Relaxed point defects in Pd2B (Pnnm)

Each is one defect in a periodic cell, named by the atoms that it adds and removes. Nearby atoms may have rearranged, and its site needn't be the most stable one. Unless it was free, the lattice is the bulk crystal's, which may come from another functional.

Sc in place of one Pd atom (B16Pd31Sc), relaxed in r2SCAN:
48
Lattice="-4.7014 -5.1473 6.2908 4.7014 -5.1473 6.2908 4.7014 5.1473 6.2908" pbc="T T T"
Pd 1.137 -0.773 1.524
Pd -1.143 -1.735 3.036
B -2.158 -2.475 4.615
B 2.301 -2.548 4.704
Pd 1.121 -0.782 4.692
B 2.312 2.496 4.715
Pd 1.207 -3.376 6.291
Pd -1.152 -1.779 6.291
Pd 3.468 -1.73 6.291
Pd 3.506 3.16 6.291
B 4.484 4.905 6.291
Pd -1.132 -4.315 7.84
Pd 3.542 -4.299 7.83
Pd 1.151 -5.996 7.858
B 2.301 -2.548 7.878
Pd 1.121 -0.782 7.89
Pd 3.551 0.746 7.876
B 2.312 2.496 7.867
B -2.158 -2.475 7.967
Pd -1.21 -6.909 9.441
B 0.015 -5.167 9.421
B 4.713 -5.092 9.401
Pd 1.19 -3.383 9.446
Pd 5.915 -3.362 9.391
Pd 3.491 -1.762 9.432
Pd 5.891 1.764 9.426
Pd -1.143 -1.735 9.546
B 4.716 -0.02 9.451
Pd 1.198 -5.961 10.99
Pd -1.15 -4.402 10.997
Pd 3.541 -4.329 10.983
B 2.352 -2.551 11.008
Pd 5.853 -0.849 11.015
Pd 3.57 0.833 11.032
Pd 8.244 0.848 11.043
Pd 1.137 -0.773 11.058
Sc 1.022 -8.458 12.582
B 0.046 -5.153 12.582
B 4.669 -5.136 12.582
Pd 1.227 -3.394 12.582
Pd 5.84 -3.401 12.582
Pd 3.485 -1.738 12.582
B 4.731 -0.004 12.582
Pd 1.198 -5.961 14.173
Pd 3.541 -4.329 14.18
B 2.352 -2.551 14.155
B 4.713 -5.092 15.762
Pd 5.915 -3.362 15.772
